Relaxed structures: amorphous SiO2/HfO2 with an oxide layer of 50% Po and 50% Ra

Each slab has the added oxide between SiO2 below and HfO2 above. Learned potentials melted, quenched and relaxed it. DFT then relaxed only its middle, for up to 12 steps.

A slab (Hf24O108Po4Ra4Si24), relaxed in r2SCAN:
164
Lattice="10.5 0 0 0 10.5 0 0 0 30" pbc="T T F"
O 0.847 8.879 5.169
O 0.932 1.259 5.385
O 0.265 6.257 5.496
O 2.784 7.264 5.511
Si 1.23 7.497 5.939
Si 0.783 10.255 6.02
O 1.045 3.868 6.09
O 5.348 8.243 6.121
O 8.918 4.305 6.158
O 4.71 5.647 6.249
Si 10.377 4.962 6.403
Si 4.135 7.156 6.368
Si 1.398 2.364 6.514
O 9.794 10.191 6.616
O 8.168 1.87 6.74
O 2.973 2.084 6.815
O 4.761 0.127 6.905
O 6.418 3.913 6.936
O 2.071 10.156 7.038
Si 7.937 3.423 7.113
O 7.31 9.97 7.121
Si 5.804 9.42 7.189
Si 8.584 0.428 7.363
Si 3.33 0.616 7.445
Si 5.347 4.935 7.565
O 1.03 7.616 7.569
O 0.608 2.029 7.895
O 3.703 7.353 7.927
O 10.328 5.417 7.965
O 4.253 4.157 8.474
O 5.888 6.121 8.587
O 8.192 3.64 8.686
Si 0.256 6.779 8.734
O 5.713 8.797 8.693
O 9.165 0.664 8.885
Si 4.938 7.411 8.983
O 3.46 0.611 9.052
O 9.483 7.634 9.216
Si 10.455 1.508 9.283
O 2.453 2.829 9.885
O 1.317 6.499 9.925
Si 3.759 3.789 9.95
O 1.04 0.609 10.064
Si 8.709 3.667 10.191
Si 2.53 1.235 10.257
O 9.961 2.637 10.335
O 4.998 2.932 10.515
O 9.304 5.109 10.565
O 4.774 7.378 10.606
Si 8.769 7.842 10.637
O 7.336 7.137 10.763
O 6.763 0.898 10.878
O 3.273 5.004 10.911
O 8.582 9.422 10.901
O 7.497 3.355 11.198
Si 2.038 6.006 11.3
Si 6.237 2.358 11.359
Si 6.03 7.524 11.676
Si 7.407 10.19 11.738
O 9.747 7.253 11.827
O 2.814 1.202 11.869
Si 9.824 5.626 12.012
O 6.2 9.13 12.048
O 0.882 5.147 12.147
O 2.471 7.186 12.278
O 5.697 2.202 12.838
O 8.137 0.109 13.123
O 8.859 5.006 13.127
O 6.025 6.728 13.058
Po 1.771 2.408 13.337
Po 10.115 9.649 13.58
O 1.789 9.537 13.748
O 0.318 1.112 13.824
Si 5.145 2.594 14.3
Po 2.677 7.873 14.277
O 3.473 2.247 14.411
O 8.596 7.632 14.395
Po 7.655 5.853 14.541
O 5.433 4.097 14.729
Ra 6.482 9.417 15.038
O 1.041 7.217 15.201
O 5.797 1.506 15.278
O 1.091 3.196 15.645
O 9.859 9.518 15.554
O 9.429 5.536 15.728
O 8.757 2.335 15.787
O 3.569 9.326 15.942
O 5.209 7.29 16.449
Hf 9.74 7.503 16.375
Ra 3.576 4.67 16.559
Hf 9.873 3.663 16.675
Hf 7.003 2.159 16.794
Ra 1.281 0.446 16.851
O 7.843 7.508 16.92
Si 4.087 8.275 17.062
O 6.993 0.177 17.253
O 7.796 4.064 17.397
O 2.787 7.443 17.556
O 5.334 2.986 17.779
O 0.009 8.452 18.152
O 10.262 2.414 18.309
O 10.406 5.632 18.296
Hf 6.553 7.282 18.405
O 4.968 8.886 18.357
O 5.272 5.653 18.532
Hf 1.405 6.902 18.938
O 7.418 2.011 18.956
Hf 6.597 4.045 19.063
Hf 6.771 0.082 19.22
O 2.523 5.157 19.164
O 2.699 10.271 19.182
O 7.719 8.74 19.34
O 7.671 5.977 19.4
Ra 2.755 2.329 19.979
Hf 9.304 2.122 20.067
Hf 9.423 5.353 20.143
Hf 9.592 9.204 20.09
Hf 4.121 5.793 20.197
Hf 3.884 9.153 20.168
O 8.335 0.308 20.416
O 8.167 3.79 20.427
O 2.723 7.463 20.352
O 5.262 0.189 20.544
O 0.228 0.348 20.544
O 5.35 7.43 20.533
O 5.16 4.027 20.603
O 10.445 7.28 20.55
O 0.182 3.78 20.652
O 4.13 2.113 22.261
O 9.377 2.111 22.257
O 4.125 5.604 22.263
O 9.374 5.604 22.265
O 4.128 9.104 22.264
O 9.377 9.101 22.263
O 1.403 2.107 22.458
O 6.654 2.106 22.453
O 1.4 5.606 22.466
O 6.652 5.605 22.46
O 1.402 9.104 22.461
O 6.652 9.105 22.458
Hf 0.291 0.356 22.744
Hf 5.54 0.356 22.747
Hf 5.537 3.855 22.746
Hf 5.537 7.353 22.747
Hf 0.287 3.855 22.75
Hf 0.288 7.355 22.753
Hf 2.875 2.106 23.845
Hf 8.125 2.106 23.842
Hf 2.874 5.604 23.85
Hf 8.123 5.604 23.848
Hf 2.873 9.104 23.848
Hf 8.123 9.104 23.846
O 4.168 0.358 24.217
O 9.416 0.358 24.212
O 4.166 3.855 24.219
O 9.416 3.854 24.222
O 4.165 7.354 24.218
O 9.415 7.355 24.223
O 1.728 0.356 24.271
O 6.977 0.357 24.271
O 1.725 3.854 24.277
O 6.975 3.854 24.271
O 1.725 7.357 24.281
O 6.975 7.356 24.274
